Relaxed structures from a DFT study of RuCp2 adsorbed on amorphous Al2O3 with 7.2 F per nm²

They can include metastable forms and reference structures, such as a clean host or a free molecule. Learned potentials proposed many of the starting structures, and made any amorphous part.

A slab (Al36C10F8H16O53Ru), relaxed in r2SCAN+rVV10 with the first 52 atoms held:
124
Lattice="10.3634 0 0 -0.0736 10.699 0 0 0 32" pbc="T T F"
H 0.559 4.656 5
H 9.607 0.713 5.199
H 5.632 10.403 5.731
O 0.467 5.129 5.829
O 9.748 10.666 5.761
H 9.216 6.821 6.071
O 5.081 10.394 6.52
H 5.85 3.325 6.611
H 1.074 0.032 6.696
O 8.667 6.339 6.703
O 9.895 2.857 6.856
O 7.309 9.059 6.923
O 7.394 1.112 7.008
O 5.21 2.731 7.013
O 2.407 3.369 7.13
Al 9.449 4.684 7.081
Al 1.776 5.05 7.104
O 2.843 6.349 7.106
Al 8.641 10.293 7.097
O 1.708 0.529 7.281
Al 1.059 2.227 7.485
Al 5.694 1.061 7.626
O 7.882 4.029 7.639
O 9.609 8.793 7.656
Al 8.473 2.212 7.85
Al 5.698 9.097 7.78
Al 8.071 7.673 7.858
O 3.776 9.044 8.201
Al 3.864 3.176 8.336
O 0.419 4.942 8.326
O 9.387 0.712 8.424
Al 3.141 7.388 8.432
O 4.031 1.361 8.509
O 6.329 7.542 8.528
Al 2.936 10.63 8.5
O 5.972 10.427 8.972
Al 6.879 4.149 9.114
O 0.801 2.328 9.245
O 5.134 4.168 9.174
Al 10.305 8.272 9.16
O 1.593 7.613 9.329
O 9.011 7.104 9.36
O 7.605 2.534 9.503
O 2.728 4.054 9.619
Al 0.226 0.58 9.739
O 4.096 6.629 9.674
Al 0.954 4.024 9.782
O 1.936 10.629 9.955
O 7.274 5.504 10.122
Al 5.875 6.843 10.183
O 9.971 9.604 10.252
Al 4.009 4.947 10.604
Al 8.878 5.942 10.707
Al 5.89 10.097 10.681
O 10.068 4.603 10.889
Al 8.132 1.843 11.044
Al 1.993 7.236 11.042
O 9.81 1.266 11.23
O 6.344 8.384 11.202
O 7.009 0.568 11.47
O 2.483 5.621 11.531
O 5.211 5.716 11.643
O 0.312 7.434 11.654
Al 2.601 10.431 11.684
O 4.458 10.554 11.66
Al 10.082 9.137 11.902
O 2.772 8.529 11.982
O 8.051 3.239 12.113
O 2.297 1.429 12.329
O 5.214 2.497 12.313
O 8.618 5.904 12.528
O 0.904 10.181 12.591
Al 9.55 4.281 12.714
Al 0.447 1.199 12.754
Al 5.745 0.697 12.937
F 0.416 2.999 12.943
Al 7.061 8.492 12.942
O 8.845 8.517 12.944
Al 3.611 2.327 13.062
Al 6.638 3.17 13.2
Al 2.264 5.218 13.271
Al 9.967 6.956 13.346
Al 5.143 5.96 13.381
O 0.555 5.431 13.476
O 3.2 3.864 13.619
Al 2.76 8.134 13.721
O 6.603 9.998 13.676
O 3.468 6.517 13.848
O 6.498 7.059 13.777
O 6.179 4.654 13.99
F 4.266 1.02 14.061
O 9.517 1.163 14.056
O 6.817 1.684 14.086
F 1.06 7.875 14.155
Al 7.662 5.647 14.334
O 8.721 4.09 14.397
Al 7.91 0.394 14.661
F 3.427 9.27 14.693
F 9.012 6.736 14.858
Al 9.411 2.628 15.143
F 8.202 9.903 15.777
F 0.493 2.966 15.873
F 8.288 1.814 16.152
H 7.21 7.809 16.493
C 6.702 6.867 16.648
H 4.548 7.445 16.632
C 5.289 6.664 16.713
C 7.329 5.557 16.75
C 5.035 5.267 16.898
H 8.39 5.377 16.86
H 6.428 3.516 17.048
C 6.282 4.582 16.954
H 4.062 4.806 16.974
Ru 6.224 6.021 18.568
H 7.354 8.298 19.996
C 6.864 7.353 20.17
H 4.693 7.9 20.177
H 8.573 5.913 20.297
C 7.508 6.089 20.328
C 5.455 7.142 20.262
C 6.501 5.096 20.523
C 5.23 5.746 20.48
H 4.27 5.269 20.591
H 6.671 4.041 20.672

A slab (Al36C10F8H16O53Ru), relaxed in r2SCAN+rVV10 with the first 52 atoms held:
124
Lattice="10.3634 0 0 -0.0736 10.699 0 0 0 32" pbc="T T F"
H 0.559 4.656 5
H 9.607 0.713 5.199
H 5.632 10.403 5.731
O 0.467 5.129 5.829
O 9.748 10.666 5.761
H 9.216 6.821 6.071
O 5.081 10.394 6.52
H 5.85 3.325 6.611
H 1.074 0.032 6.696
O 8.667 6.339 6.703
O 9.895 2.857 6.856
O 7.309 9.059 6.923
O 7.394 1.112 7.008
O 5.21 2.731 7.013
O 2.407 3.369 7.13
Al 9.449 4.684 7.081
Al 1.776 5.05 7.104
O 2.843 6.349 7.106
Al 8.641 10.293 7.097
O 1.708 0.529 7.281
Al 1.059 2.227 7.485
Al 5.694 1.061 7.626
O 7.882 4.029 7.639
O 9.609 8.793 7.656
Al 8.473 2.212 7.85
Al 5.698 9.097 7.78
Al 8.071 7.673 7.858
O 3.776 9.044 8.201
Al 3.864 3.176 8.336
O 0.419 4.942 8.326
O 9.387 0.712 8.424
Al 3.141 7.388 8.432
O 4.031 1.361 8.509
O 6.329 7.542 8.528
Al 2.936 10.63 8.5
O 5.972 10.427 8.972
Al 6.879 4.149 9.114
O 0.801 2.328 9.245
O 5.134 4.168 9.174
Al 10.305 8.272 9.16
O 1.593 7.613 9.329
O 9.011 7.104 9.36
O 7.605 2.534 9.503
O 2.728 4.054 9.619
Al 0.226 0.58 9.739
O 4.096 6.629 9.674
Al 0.954 4.024 9.782
O 1.936 10.629 9.955
O 7.274 5.504 10.122
Al 5.875 6.843 10.183
O 9.971 9.604 10.252
Al 4.009 4.947 10.604
Al 8.877 5.944 10.707
Al 5.891 10.094 10.683
O 10.068 4.606 10.887
Al 8.132 1.842 11.043
Al 1.989 7.236 11.042
O 9.81 1.267 11.229
O 6.343 8.379 11.211
O 7.012 0.564 11.471
O 2.487 5.626 11.534
O 5.218 5.711 11.64
O 0.308 7.433 11.653
Al 2.602 10.428 11.687
O 4.46 10.552 11.663
Al 10.079 9.136 11.903
O 2.77 8.526 11.982
O 8.048 3.241 12.107
O 2.3 1.427 12.331
O 5.222 2.496 12.313
O 8.612 5.904 12.526
O 0.902 10.181 12.589
Al 9.548 4.28 12.708
Al 0.45 1.201 12.752
Al 5.751 0.696 12.941
F 0.421 3.003 12.932
O 8.844 8.512 12.949
Al 7.06 8.488 12.957
Al 3.617 2.327 13.058
Al 6.643 3.171 13.203
Al 2.264 5.218 13.272
Al 9.964 6.952 13.347
Al 5.143 5.954 13.37
O 0.553 5.428 13.473
O 3.211 3.869 13.603
Al 2.762 8.134 13.723
O 6.608 10 13.683
O 6.487 7.058 13.803
O 3.476 6.517 13.858
O 6.169 4.648 14.011
F 4.273 1.027 14.063
O 9.523 1.173 14.053
O 6.824 1.685 14.089
F 1.062 7.869 14.154
Al 7.661 5.645 14.341
O 8.713 4.086 14.386
Al 7.922 0.398 14.663
F 3.422 9.294 14.668
F 9.009 6.715 14.855
Al 9.413 2.637 15.146
F 8.234 9.902 15.767
F 0.498 2.968 15.874
F 8.302 1.796 16.151
H 5.757 6.185 16.245
C 6.741 5.996 16.648
H 6.853 3.737 16.718
C 7.285 4.69 16.98
H 7.511 8.065 17.093
C 7.618 6.997 17.206
C 8.517 4.907 17.672
C 8.715 6.316 17.805
H 9.186 4.136 18.023
H 9.563 6.791 18.272
Ru 6.862 5.751 18.808
H 3.976 5.933 19.226
C 4.905 5.836 19.767
H 5.183 3.619 19.894
C 5.544 4.61 20.12
H 5.497 7.964 20.135
C 5.711 6.913 20.247
C 6.75 4.927 20.816
C 6.853 6.351 20.894
H 7.459 4.217 21.212
H 7.654 6.903 21.361
